Relaxed structures from a DFT study of these cases:
- (2,4-dimethylpentadienyl)(ethylcyclopentadienyl)ruthenium adsorbed on a full inhibitor layer of butylphosphonic acid (bound by BuPO3H2 → PC4H10O3* + ½ H2; 5.7 per nm²) on bare Ru(0001)
- the reaction [C4H10O3P]H* + Ru(EtCp)(dmpd) → [C4H10O3P]Ru(EtCp)* + Hdmpd (Ru(EtCp)(dmpd) = (2,4-dimethylpentadienyl)(ethylcyclopentadienyl)ruthenium) at a full inhibitor layer of butylphosphonic acid (bound by BuPO3H2 → PC4H10O3* + ½ H2; 5.7 per nm²) on bare Ru(0001)
- the reaction Ru(EtCp)(dmpd) → C14H19Ru* + H* (by C-H scission; Ru(EtCp)(dmpd) = (2,4-dimethylpentadienyl)(ethylcyclopentadienyl)ruthenium) at a full inhibitor layer of butylphosphonic acid (bound by BuPO3H2 → PC4H10O3* + ½ H2; 5.7 per nm²) on bare Ru(0001)
- (2,4-dimethylpentadienyl)(ethylcyclopentadienyl)ruthenium adsorbed on a full inhibitor layer of butylphosphonic acid (bound by BuPO3H2 → PC4H10O3* + ½ H2; 5.7 per nm²), less one molecule per cell, on bare Ru(0001)
- the reaction Ru(EtCp)(dmpd) → C14H19Ru* + H* (by C-H scission; Ru(EtCp)(dmpd) = (2,4-dimethylpentadienyl)(ethylcyclopentadienyl)ruthenium) at a full inhibitor layer of butylphosphonic acid (bound by BuPO3H2 → PC4H10O3* + ½ H2; 5.7 per nm²), less one molecule per cell, on bare Ru(0001)
- the reaction [C4H10O3P]H* + Ru(EtCp)(dmpd) → [C4H10O3P]Ru(EtCp)* + Hdmpd (Ru(EtCp)(dmpd) = (2,4-dimethylpentadienyl)(ethylcyclopentadienyl)ruthenium) at a full inhibitor layer of butylphosphonic acid (bound by BuPO3H2 → PC4H10O3* + ½ H2; 5.7 per nm²), less one molecule per cell, on bare Ru(0001)

They can include metastable forms and reference structures, such as a clean host or a free molecule. Learned potentials proposed many of the starting structures, and made any amorphous part.

A slab (C50H110O27P9Ru101), relaxed in r2SCAN+rVV10 with the first 50 atoms held:
297
Lattice="13.485 0 0 -6.7425 11.6784 0 0 0 35" pbc="T T F"
Ru 0 1.557 6
Ru 2.697 1.557 6
Ru 5.394 1.557 6
Ru 8.091 1.557 6
Ru 10.788 1.557 6
Ru -1.349 3.893 6
Ru 1.348 3.893 6
Ru 4.045 3.893 6
Ru 6.742 3.893 6
Ru 9.439 3.893 6
Ru -2.697 6.229 6
Ru 0 6.229 6
Ru 2.697 6.229 6
Ru 5.394 6.229 6
Ru 8.091 6.229 6
Ru -4.046 8.564 6
Ru -1.349 8.564 6
Ru 1.348 8.564 6
Ru 4.045 8.564 6
Ru 6.742 8.564 6
Ru -5.394 10.9 6
Ru -2.697 10.9 6
Ru 0 10.9 6
Ru 2.697 10.9 6
Ru 5.394 10.9 6
Ru 1.348 0.779 8.126
Ru 4.045 0.779 8.126
Ru 6.742 0.779 8.126
Ru 9.439 0.779 8.126
Ru 12.136 0.779 8.126
Ru 0 3.114 8.126
Ru 2.697 3.114 8.126
Ru 5.394 3.114 8.126
Ru 8.091 3.114 8.126
Ru 10.788 3.114 8.126
Ru -1.349 5.45 8.126
Ru 1.348 5.45 8.126
Ru 4.045 5.45 8.126
Ru 6.742 5.45 8.126
Ru 9.439 5.45 8.126
Ru -2.697 7.786 8.126
Ru 0 7.786 8.126
Ru 2.697 7.786 8.126
Ru 5.394 7.786 8.126
Ru 8.091 7.786 8.126
Ru -4.046 10.121 8.126
Ru -1.349 10.121 8.126
Ru 1.348 10.121 8.126
Ru 4.045 10.121 8.126
Ru 6.742 10.121 8.126
Ru 2.697 1.558 10.25
Ru 5.399 1.555 10.24
Ru 10.786 1.555 10.243
Ru 0.004 1.563 10.257
Ru 8.091 1.561 10.257
Ru -1.349 3.889 10.267
Ru 1.343 3.9 10.264
Ru 4.041 3.898 10.251
Ru 6.753 3.893 10.257
Ru 9.428 3.892 10.27
Ru -2.701 6.225 10.264
Ru 0.002 6.225 10.265
Ru 2.69 6.233 10.268
Ru 5.394 6.23 10.25
Ru 8.091 6.233 10.258
Ru -4.049 8.561 10.255
Ru -1.345 8.563 10.255
Ru 1.352 8.56 10.267
Ru 4.045 8.564 10.259
Ru 6.742 8.566 10.258
Ru -5.395 10.899 10.261
Ru -2.69 10.893 10.252
Ru 0.01 10.894 10.257
Ru 2.705 10.887 10.259
Ru 5.395 10.897 10.261
Ru 1.363 0.782 12.297
Ru 4.061 0.779 12.261
Ru 6.731 0.768 12.277
Ru 9.436 0.751 12.266
Ru 12.13 0.798 12.266
Ru 0.002 3.112 12.312
Ru 2.691 3.113 12.277
Ru 5.388 3.111 12.259
Ru 8.076 3.088 12.331
Ru 10.772 3.098 12.286
Ru -1.36 5.447 12.301
Ru 6.739 5.445 12.283
Ru 1.352 5.466 12.316
Ru 4.049 5.467 12.295
Ru 9.426 5.458 12.299
Ru -2.693 7.786 12.279
Ru -0.002 7.772 12.286
Ru 2.721 7.804 12.317
Ru 5.399 7.784 12.254
Ru 8.075 7.794 12.301
Ru -4.037 10.122 12.282
Ru -1.316 10.125 12.292
Ru 1.373 10.104 12.286
Ru 4.067 10.097 12.322
Ru 6.743 10.119 12.304
O 9.305 0.606 14.322
O 4.064 0.77 14.337
O 12.055 0.82 14.32
O 2.645 3.138 14.401
O 10.686 3.109 14.37
O 5.203 3.222 14.446
O 6.661 5.272 14.374
O 9.464 5.411 14.43
O -0.157 7.692 14.371
O 8.14 7.939 14.398
O -3.937 10.199 14.435
O 1.525 0.633 14.502
O 6.769 0.69 14.528
O 7.986 2.826 14.533
O 0.095 3.263 14.486
O 1.395 5.384 14.469
O 4.132 5.501 14.544
O -2.619 8.038 14.488
O -1.13 10.082 14.479
O 4.309 10.077 14.503
H 4.245 2.941 14.575
O 3.053 7.744 14.568
H -3.301 8.779 14.59
O 6.719 10.444 14.609
H -6.052 11.25 14.604
H -0.827 4.467 14.655
O -1.526 5.226 14.663
H 3.46 6.82 14.714
H -0.18 11.412 14.734
P 8.167 1.385 14.943
P 1.429 3.913 14.913
P 10.557 4.496 14.949
P -1.18 8.634 14.945
P 5.307 11.13 14.942
P -3.853 11.667 14.886
P 5.383 4.743 14.961
H 5.517 8.464 15.079
O 1.567 9.616 15.46
H 8.212 5.784 15.618
H 1.218 6.56 15.644
P 7.49 7.734 15.71
O 5.907 7.778 15.663
P 2.303 8.389 15.821
H 12.182 1.837 16.4
O 7.867 6.357 16.359
O 1.482 7.163 16.399
H 4.927 1.035 16.649
C 3.057 0.013 16.69
C 8.42 1.093 16.702
C 1.529 3.865 16.713
H 9.21 3.972 16.708
C 10.262 4.281 16.709
C 5.526 4.437 16.73
C -1.312 8.509 16.737
H 7.735 9.873 16.675
C 5.206 11.417 16.732
H 8.294 0.005 16.777
H 9.491 1.28 16.824
H 6.572 4.137 16.834
H 4.289 9.21 16.841
H 3.558 2.09 16.856
H 4.942 3.527 16.89
H -2.388 8.449 16.935
H 1.655 2.813 16.982
H 10.824 3.402 17.03
H 2.452 4.39 16.981
H -0.901 7.531 16.99
H -4.383 8.823 17
C 8.009 8.868 16.989
H -3.28 10.724 17
H 4.139 11.337 16.961
H 2.059 0.095 17.13
H 0.14 5.465 17.111
H 0.072 1.121 17.195
C 3.972 1.13 17.174
C 12.46 1.115 17.174
H -0.554 3.861 17.167
H -3.372 6.373 17.245
C 3.455 8.611 17.18
H -1.04 10.583 17.232
H 5.702 10.604 17.271
C 0.325 4.444 17.447
H 3.85 7.628 17.433
H 0.372 9.605 17.494
H 6.578 1.808 17.592
C -0.709 9.606 17.601
C -3.029 5.435 17.688
H 4.098 5.69 17.749
H 5.716 6.372 17.677
C 7.649 1.813 17.8
H 7.95 2.864 17.836
C 5.163 5.444 17.81
H -1.967 5.559 17.91
H 2.512 10.278 18.177
H 6.359 8.554 18.348
C 7.455 8.546 18.375
C 2.793 9.243 18.401
H 10.813 1.432 18.508
C 11.902 1.545 18.532
H 1.863 8.717 18.629
C 4.189 1.135 18.683
H -1.4 2.613 18.674
H 8.607 5.164 18.713
H 7.748 7.532 18.667
H 4.945 1.887 18.918
H 4.612 0.174 18.993
C 0.477 4.45 18.969
C 9.673 5.17 18.971
H 1.71 6.235 18.975
C -1.117 9.449 19.063
H -2.212 9.504 19.133
H -5.832 10.554 19.088
H 7.454 0.187 19.198
H 9.002 0.989 19.242
C 7.926 1.175 19.162
H 2.503 2.392 19.2
H 6.521 4.504 19.168
H 2.613 4.745 19.241
C 5.482 4.849 19.18
H -0.952 7.28 19.193
H 2.172 0.666 19.347
H 0.551 3.422 19.34
H 4.873 3.95 19.332
H 9.907 4.159 19.331
H -0.441 4.86 19.407
H -4.441 9.545 19.42
C 7.946 9.55 19.41
H 4.658 9.641 19.378
C 2.936 1.433 19.491
C 1.673 5.256 19.461
C 3.686 9.205 19.631
H -0.742 10.303 19.632
C 12.456 0.8 19.737
H -3.67 7.204 19.727
C -0.646 8.171 19.744
H 5.558 11.401 19.657
H 0.044 0.973 19.845
H 0.441 8.143 19.835
H 3.885 8.162 19.892
C -3.556 6.176 20.084
H 5.871 6.71 20.223
H 7.966 2.999 20.333
C 5.282 5.798 20.35
C 7.491 2.015 20.356
H 6.411 2.173 20.378
H 1.631 5.408 20.542
H -2.543 6.084 20.48
H 4.234 6.088 20.451
H 3.152 1.478 20.561
H 2.975 11.003 20.61
H 11.975 1.13 20.661
H -1.064 8.099 20.751
H 6.324 9.292 20.827
C 7.416 9.282 20.81
C 3.084 9.936 20.822
H 9.235 6.033 20.916
H 2.09 9.545 21.057
H -3.193 10.858 21.128
H 7.74 8.301 21.167
H 7.773 1.538 21.298
H 5.587 5.331 21.289
H -5.72 10.033 21.523
H 3.703 9.837 21.716
H -0.668 11.559 21.704
C -2.569 10.403 21.884
C -1.228 10.772 22.189
H 4.342 2.468 22.274
H -3.899 8.814 22.743
H 2.355 1.27 22.789
C -2.957 9.339 22.753
H 1.535 11.541 22.752
C 4.625 2.591 23.321
C -0.763 9.948 23.259
H 5.713 2.532 23.393
H 1.199 9.157 23.359
H 4.315 3.597 23.623
C -1.838 9.074 23.612
C 2.692 0.989 23.784
C 1.342 11.258 23.788
C 0.605 9.928 23.865
Ru -2.559 11.107 23.963
C 3.941 1.558 24.179
H 7.495 0.375 24.25
H 2.306 11.2 24.296
H -1.798 8.316 24.381
H 1.88 0.866 24.487
H 0.52 9.605 24.907
C 4.645 1.072 25.323
H 5.631 1.498 25.494
C -3.616 10.845 25.826
H -4.578 11.337 25.835
C -2.406 11.569 26.063
H -3.642 9.848 26.262
H -0.346 11.343 26.699
H -1.379 9.931 26.993
C -1.35 11.022 26.984
H -1.535 11.358 28.009

A slab (C50H110O27P9Ru101), relaxed in r2SCAN+rVV10 with the first 50 atoms held:
297
Lattice="13.485 0 0 -6.7425 11.6784 0 0 0 35" pbc="T T F"
Ru 0 1.557 6
Ru 2.697 1.557 6
Ru 5.394 1.557 6
Ru 8.091 1.557 6
Ru 10.788 1.557 6
Ru -1.349 3.893 6
Ru 1.348 3.893 6
Ru 4.045 3.893 6
Ru 6.742 3.893 6
Ru 9.439 3.893 6
Ru -2.697 6.229 6
Ru 0 6.229 6
Ru 2.697 6.229 6
Ru 5.394 6.229 6
Ru 8.091 6.229 6
Ru -4.046 8.564 6
Ru -1.349 8.564 6
Ru 1.348 8.564 6
Ru 4.045 8.564 6
Ru 6.742 8.564 6
Ru -5.394 10.9 6
Ru -2.697 10.9 6
Ru 0 10.9 6
Ru 2.697 10.9 6
Ru 5.394 10.9 6
Ru 1.348 0.779 8.126
Ru 4.045 0.779 8.126
Ru 6.742 0.779 8.126
Ru 9.439 0.779 8.126
Ru 12.136 0.779 8.126
Ru 0 3.114 8.126
Ru 2.697 3.114 8.126
Ru 5.394 3.114 8.126
Ru 8.091 3.114 8.126
Ru 10.788 3.114 8.126
Ru -1.349 5.45 8.126
Ru 1.348 5.45 8.126
Ru 4.045 5.45 8.126
Ru 6.742 5.45 8.126
Ru 9.439 5.45 8.126
Ru -2.697 7.786 8.126
Ru 0 7.786 8.126
Ru 2.697 7.786 8.126
Ru 5.394 7.786 8.126
Ru 8.091 7.786 8.126
Ru -4.046 10.121 8.126
Ru -1.349 10.121 8.126
Ru 1.348 10.121 8.126
Ru 4.045 10.121 8.126
Ru 6.742 10.121 8.126
Ru 2.697 1.558 10.249
Ru 5.399 1.555 10.239
Ru 10.787 1.555 10.242
Ru 0.004 1.563 10.256
Ru 8.091 1.561 10.256
Ru -1.349 3.89 10.267
Ru 1.343 3.9 10.264
Ru 4.041 3.898 10.251
Ru 6.753 3.893 10.256
Ru 9.428 3.892 10.27
Ru -2.701 6.225 10.264
Ru 0.002 6.225 10.266
Ru 2.69 6.232 10.269
Ru 5.394 6.23 10.251
Ru 8.091 6.233 10.258
Ru -4.049 8.56 10.256
Ru -1.345 8.563 10.256
Ru 1.351 8.56 10.267
Ru 4.045 8.563 10.26
Ru 6.741 8.565 10.259
Ru -5.395 10.899 10.261
Ru -2.69 10.893 10.252
Ru 0.009 10.894 10.257
Ru 2.705 10.886 10.257
Ru 5.395 10.897 10.261
Ru 1.362 0.782 12.296
Ru 4.061 0.779 12.259
Ru 6.731 0.768 12.276
Ru 9.436 0.75 12.262
Ru 12.129 0.798 12.267
Ru 0.001 3.112 12.312
Ru 2.691 3.113 12.276
Ru 5.388 3.11 12.257
Ru 8.077 3.088 12.33
Ru 10.772 3.098 12.285
Ru -1.36 5.447 12.302
Ru 6.739 5.445 12.283
Ru 1.351 5.465 12.317
Ru 4.049 5.466 12.296
Ru 9.425 5.459 12.298
Ru -2.693 7.787 12.281
Ru -0.002 7.773 12.288
Ru 2.72 7.804 12.319
Ru 5.398 7.783 12.255
Ru 8.075 7.795 12.303
Ru -4.037 10.122 12.282
Ru -1.316 10.125 12.294
Ru 1.373 10.105 12.285
Ru 4.066 10.096 12.323
Ru 6.743 10.119 12.304
O 9.304 0.598 14.313
O 4.062 0.771 14.334
O 12.051 0.819 14.321
O 2.643 3.136 14.4
O 10.684 3.109 14.367
O 5.209 3.217 14.443
O 6.662 5.267 14.372
O 9.462 5.413 14.427
O -0.154 7.695 14.375
O 8.137 7.944 14.401
O -3.936 10.2 14.432
O 1.523 0.633 14.499
O 6.768 0.688 14.525
O 7.989 2.821 14.531
O 0.092 3.26 14.483
O 1.392 5.381 14.47
O 4.134 5.496 14.549
O -2.614 8.042 14.494
O -1.128 10.084 14.486
O 4.308 10.074 14.507
H 4.257 2.925 14.577
O 3.043 7.741 14.573
H -3.296 8.782 14.595
O 6.716 10.447 14.613
H -6.054 11.253 14.605
H -0.831 4.466 14.656
O -1.529 5.225 14.666
H 3.455 6.82 14.716
H -0.185 11.41 14.732
P 8.169 1.379 14.938
P 1.426 3.908 14.912
P 10.553 4.496 14.947
P 5.304 11.13 14.945
P -3.854 11.668 14.883
P 5.385 4.737 14.962
P -1.174 8.637 14.954
H 5.503 8.476 15.092
O 1.556 9.603 15.489
H 8.205 5.788 15.615
H 1.224 6.537 15.647
P 7.481 7.738 15.71
O 5.898 7.776 15.657
P 2.295 8.373 15.835
H 12.122 1.841 16.408
O 7.858 6.36 16.356
O 1.482 7.14 16.406
C 3.056 0.016 16.686
H 4.951 0.993 16.655
C 8.431 1.076 16.691
C 1.523 3.857 16.711
H 9.194 3.974 16.695
C 10.247 4.278 16.705
C 5.534 4.424 16.73
C -1.311 8.506 16.748
H 7.735 9.876 16.685
C 5.201 11.418 16.737
H 9.504 1.255 16.808
H 3.604 2.083 16.824
H 6.582 4.129 16.834
H 4.252 9.247 16.848
H 1.558 11.666 16.758
H 4.955 3.51 16.886
H -2.388 8.44 16.937
H 1.66 2.805 16.977
H 10.803 3.397 17.029
H 2.44 4.391 16.984
H -0.9 7.526 16.996
H -4.399 8.808 17.024
C 7.993 8.866 16.997
H -3.297 10.722 17
H 4.136 11.318 16.971
H 2.059 0.116 17.125
H 0.118 5.443 17.109
C 3.991 1.119 17.164
C 12.428 1.126 17.177
H 0.039 1.16 17.182
H -0.562 3.832 17.153
H -3.383 6.37 17.243
C 3.457 8.594 17.183
H -1.036 10.577 17.264
H 5.715 10.616 17.274
C 0.31 4.422 17.442
H 3.906 7.625 17.394
H 6.607 1.839 17.58
C -0.721 9.595 17.635
H 0.363 9.585 17.559
C -3.046 5.43 17.686
H 4.101 5.684 17.734
H 5.728 6.346 17.7
C 7.673 1.789 17.802
C 5.161 5.423 17.814
H 8.019 2.824 17.883
H -1.984 5.55 17.915
H 2.38 10.146 18.23
H 6.322 8.588 18.341
C 7.417 8.539 18.374
C 2.789 9.151 18.436
H 10.796 1.38 18.547
C 11.879 1.542 18.545
H 7.672 7.51 18.648
C 4.176 1.135 18.676
H -1.469 2.619 18.673
H 8.584 5.16 18.703
H 1.94 8.52 18.708
H 4.995 1.815 18.925
H 4.497 0.144 19.011
C 0.451 4.42 18.965
C 9.649 5.163 18.964
H 1.612 6.25 19.009
C 7.9 1.082 19.139
H 2.632 2.574 19.146
H -2.267 9.444 19.119
C -1.169 9.427 19.086
H -5.782 10.523 19.143
H 7.325 0.149 19.15
H 8.951 0.78 19.199
H 2.09 0.9 19.231
H 6.474 4.447 19.197
H 2.577 4.795 19.23
C 5.441 4.812 19.186
H -0.92 7.264 19.208
H 0.554 3.392 19.328
H 4.809 3.926 19.318
H 9.881 4.151 19.321
H 4.602 9.853 19.323
C 2.932 1.566 19.435
H -0.481 4.799 19.401
H -4.447 9.433 19.445
C 7.943 9.495 19.437
C 1.618 5.259 19.47
C 3.749 9.232 19.613
C 12.494 0.838 19.746
H -3.694 7.193 19.723
H -0.844 10.291 19.674
H 5.659 11.432 19.68
H 0.073 1.072 19.834
C -0.672 8.164 19.774
H 4.156 8.237 19.811
H 0.411 8.185 19.901
C 9.907 6.165 20.079
H 5.868 6.647 20.257
C 7.566 1.922 20.363
H 6.523 2.247 20.362
H 8.186 2.821 20.4
C 5.231 5.764 20.352
H 4.194 6.105 20.405
H 3.092 1.561 20.515
H -2.563 6.071 20.468
H 1.579 5.381 20.555
H 12.013 1.15 20.676
H 2.711 10.795 20.703
H -1.117 8.067 20.767
C 7.398 9.211 20.829
H 6.306 9.264 20.84
H -3.554 10.88 20.79
H 9.215 6.019 20.912
C 3.109 9.792 20.875
H 7.679 8.206 21.157
H 2.279 9.162 21.206
H 7.738 1.357 21.283
H 5.469 5.282 21.303
H 5.086 0.902 21.62
H -5.709 9.922 21.568
C -2.885 10.718 21.62
H 3.827 9.854 21.696
C -1.89 11.629 22.074
H 1.306 1.038 22.203
H 2.796 2.865 22.344
H -3.509 8.708 22.37
C -2.877 9.578 22.468
C 1.482 0.71 23.226
H 6.511 1.991 23.246
C -1.247 11.064 23.219
C 2.821 2.871 23.435
H 0.838 11.371 23.376
C -1.869 9.798 23.465
H 0.619 0.233 23.67
Ru -3.423 11.325 23.668
H 3.834 3.116 23.759
H 2.154 3.673 23.767
C -0.065 11.619 23.95
C 2.35 1.55 23.985
C 6.628 1.445 24.183
H -1.595 9.109 24.252
H 7.545 1.797 24.66
H 5.782 1.702 24.822
H 0.034 11.097 24.906
H -5.774 10.659 24.96
C 2.906 1.115 25.228
C -4.729 10.475 25.165
H -4.528 9.456 25.488
H 3.627 1.785 25.689
C -3.898 11.471 25.762
H -2.645 10.072 26.797
H 4.692 0.062 26.86
C -2.946 11.118 26.873
H -3.435 11.245 27.844

A slab (C46H100O24P8Ru101), relaxed in r2SCAN+rVV10 with the first 50 atoms held:
279
Lattice="13.485 0 0 -6.7425 11.6784 0 0 0 35" pbc="T T F"
Ru 0 1.557 6
Ru 2.697 1.557 6
Ru 5.394 1.557 6
Ru 8.091 1.557 6
Ru 10.788 1.557 6
Ru -1.349 3.893 6
Ru 1.348 3.893 6
Ru 4.045 3.893 6
Ru 6.742 3.893 6
Ru 9.439 3.893 6
Ru -2.697 6.229 6
Ru 0 6.229 6
Ru 2.697 6.229 6
Ru 5.394 6.229 6
Ru 8.091 6.229 6
Ru -4.046 8.564 6
Ru -1.349 8.564 6
Ru 1.348 8.564 6
Ru 4.045 8.564 6
Ru 6.742 8.564 6
Ru -5.394 10.9 6
Ru -2.697 10.9 6
Ru 0 10.9 6
Ru 2.697 10.9 6
Ru 5.394 10.9 6
Ru 1.348 0.779 8.126
Ru 4.045 0.779 8.126
Ru 6.742 0.779 8.126
Ru 9.439 0.779 8.126
Ru 12.136 0.779 8.126
Ru 0 3.114 8.126
Ru 2.697 3.114 8.126
Ru 5.394 3.114 8.126
Ru 8.091 3.114 8.126
Ru 10.788 3.114 8.126
Ru -1.349 5.45 8.126
Ru 1.348 5.45 8.126
Ru 4.045 5.45 8.126
Ru 6.742 5.45 8.126
Ru 9.439 5.45 8.126
Ru -2.697 7.786 8.126
Ru 0 7.786 8.126
Ru 2.697 7.786 8.126
Ru 5.394 7.786 8.126
Ru 8.091 7.786 8.126
Ru -4.046 10.121 8.126
Ru -1.349 10.121 8.126
Ru 1.348 10.121 8.126
Ru 4.045 10.121 8.126
Ru 6.742 10.121 8.126
Ru 5.402 1.556 10.247
Ru 10.777 1.552 10.244
Ru 0.001 6.225 10.237
Ru 0.004 1.563 10.253
Ru 2.699 1.56 10.254
Ru 8.1 1.56 10.263
Ru -1.354 3.889 10.257
Ru 1.343 3.897 10.255
Ru 4.045 3.895 10.255
Ru 6.751 3.897 10.265
Ru 9.432 3.896 10.262
Ru -2.704 6.22 10.254
Ru 2.697 6.228 10.254
Ru 5.401 6.232 10.252
Ru 8.091 6.231 10.255
Ru -4.054 8.562 10.262
Ru -1.351 8.56 10.251
Ru 1.349 8.562 10.272
Ru 4.048 8.575 10.253
Ru 6.743 8.567 10.265
Ru -5.396 10.899 10.267
Ru -2.693 10.894 10.255
Ru 0.018 10.884 10.267
Ru 2.696 10.891 10.285
Ru 5.394 10.9 10.266
Ru 1.368 0.791 12.298
Ru 4.068 0.782 12.271
Ru 6.746 0.753 12.264
Ru 9.432 0.778 12.321
Ru 12.122 0.823 12.263
Ru -0.022 3.125 12.3
Ru 2.685 3.121 12.284
Ru 5.384 3.113 12.274
Ru 8.096 3.125 12.321
Ru 10.77 3.147 12.276
Ru -1.386 5.428 12.271
Ru 9.466 5.429 12.277
Ru 1.339 5.468 12.287
Ru 4.051 5.463 12.29
Ru 6.755 5.451 12.316
Ru -0.032 7.744 12.277
Ru -2.723 7.754 12.283
Ru 2.741 7.786 12.282
Ru 5.4 7.796 12.254
Ru 8.075 7.784 12.32
Ru -4.04 10.126 12.293
Ru -1.328 10.107 12.285
Ru 4.075 10.122 12.331
Ru 6.738 10.127 12.317
Ru 1.365 10.062 12.361
O 12.003 0.952 14.319
O -0.376 7.533 14.349
O 6.765 0.72 14.448
O 4.13 0.77 14.409
O 0.028 3.23 14.397
O 2.584 3.197 14.426
O 1.315 5.407 14.399
O 8.095 7.926 14.446
O -1.249 9.986 14.384
O -3.955 10.225 14.446
O 1.579 0.696 14.492
O 9.247 0.758 14.469
O 7.995 2.991 14.459
O 5.118 3.234 14.515
O 6.631 5.265 14.488
O 3.245 7.802 14.465
O 4.275 10.215 14.525
H 4.114 3.038 14.583
O 4.099 5.521 14.556
O -2.769 7.951 14.552
H -3.456 8.672 14.632
H -6.074 11.342 14.64
H 5.825 0.897 14.714
H 3.574 6.856 14.693
O 1.492 9.563 14.669
O 6.681 10.572 14.681
P 2.905 0.003 14.906
P 8.061 1.559 14.937
P 1.296 3.933 14.864
P -1.318 8.573 14.905
P 5.316 4.745 15.023
P 5.266 11.271 14.97
H 5.558 8.559 15.066
H 1.254 6.611 15.417
P 2.231 8.533 15.454
H 7.567 5.693 15.709
O 5.885 7.911 15.724
P 7.468 7.76 15.776
O 1.491 7.314 16.11
H -0.808 1.919 16.443
O 7.759 6.364 16.431
H -0.167 5.612 16.647
C 7.93 1.565 16.727
C 1.3 4.01 16.66
C -1.271 8.638 16.709
H 7.773 9.87 16.686
C 5.152 11.623 16.742
C -3.766 11.676 16.709
H 3.216 2.135 16.83
C 5.378 4.514 16.813
H 4.096 9.046 16.82
H 2.872 10.295 16.841
H -1.152 10.794 16.808
H 10.839 0.196 16.899
H 8.482 3.632 16.941
H 2.238 4.512 16.928
C 3.024 9.219 16.92
H 6.87 1.705 16.974
H 4.795 3.609 17.002
H 6.419 4.241 17.018
H -0.693 7.777 17.049
H -4.353 8.814 17.044
C 8.041 8.875 17.036
H -3.219 10.786 17.027
H 8.209 0.572 17.094
H 9.818 2.537 17.123
H 1.349 2.994 17.058
H -2.298 8.483 17.058
H 0.359 10.001 17.09
H -4.791 11.537 17.054
H 0.32 0.838 17.22
C 12.751 1.13 17.197
H 4.643 1.234 17.292
H -0.76 4.112 17.299
C 0.118 4.763 17.274
C -0.71 9.927 17.306
H 5.356 10.72 17.323
C 3.549 1.244 17.369
C 8.76 2.667 17.376
H 5.126 6.61 17.361
C 4.927 5.62 17.771
H 3.841 5.558 17.904
H 1.454 8.699 18.33
C 2.545 8.7 18.275
H 2.847 7.656 18.398
C 7.472 8.613 18.428
H 6.379 8.708 18.399
H 11.286 1.986 18.501
C 12.333 1.675 18.564
H 1.28 5.99 18.577
C 0.469 5.26 18.672
H 7.686 7.585 18.735
C 3.121 1.327 18.832
H -0.579 2.585 18.772
H -1.18 6.659 18.81
C -0.961 9.987 18.808
H 2.026 1.38 18.869
C 8.571 2.711 18.886
H 5.984 0.456 19.025
H 6.685 5.711 18.985
H -2.045 9.957 18.985
H 7.496 2.739 19.107
H 3.43 3.455 19.093
H 8.872 4.84 19.073
C 5.624 5.478 19.122
H -5.57 10.604 19.093
H 2.895 10.595 19.234
H 3.395 0.395 19.341
H 8.946 1.782 19.334
H 10.331 3.888 19.331
H 0.875 4.426 19.263
H -0.561 9.08 19.278
H 5.585 4.434 19.445
C -0.707 5.876 19.408
H 4.199 9.449 19.427
C 3.106 9.534 19.42
H 0.72 11.239 19.358
C 9.254 3.914 19.512
H -4.359 9.417 19.532
C -5.441 9.58 19.456
C -0.366 11.219 19.473
C 3.711 2.514 19.572
H 4.803 2.458 19.584
H -1.468 5.124 19.623
H 5.248 11.447 19.56
C 12.496 0.719 19.737
H 0.064 0.503 19.93
H 5.034 7.412 19.908
C 5.019 6.36 20.201
H -3.351 6.499 20.228
H 3.978 6.082 20.386
H -0.419 6.313 20.367
H -0.588 11.251 20.543
H 3.37 2.555 20.609
H 9.099 3.959 20.592
H 12.08 1.149 20.652
C 2.544 9.126 20.775
H 1.459 9.258 20.799
C 7.406 9.427 20.827
H 6.333 9.635 20.787
H 2.75 8.074 20.984
H 5.563 6.274 21.145
C -3.503 6.938 21.202
H 7.538 8.412 21.206
H -2.078 8.649 21.188
H 2.972 9.72 21.585
H -5.634 10.111 21.553
H 11.27 3.797 21.708
C -2.835 8.082 21.709
H 8.417 5.624 22.131
H -0.568 4.366 22.197
C 9.09 6.465 22.218
C -1.626 4.369 22.422
H 0.369 5.835 22.724
Ru -2.344 6.336 22.986
C -3.31 8.326 23.034
H 0.206 7.606 23.06
C -0.204 6.611 23.215
H 9.59 3.25 23.273
C 9.206 7.324 23.36
H 6.47 7.675 23.595
H -3 9.135 23.681
C -2.115 4.341 23.762
C 10.225 3.44 24.14
H 7.276 9.117 24.205
C 7.062 8.069 24.424
H 10.605 2.471 24.481
C -0.809 6.402 24.491
C 8.359 7.273 24.591
C -1.64 5.266 24.742
H 8.124 6.231 24.826
H 9.611 3.863 24.936
H -0.59 8.441 25.119
H 6.454 8.024 25.329
H 8.928 7.666 25.439
C -0.716 7.454 25.564
H -2.142 5.243 25.707
H 0.158 7.269 26.197
H -1.6 7.469 26.204
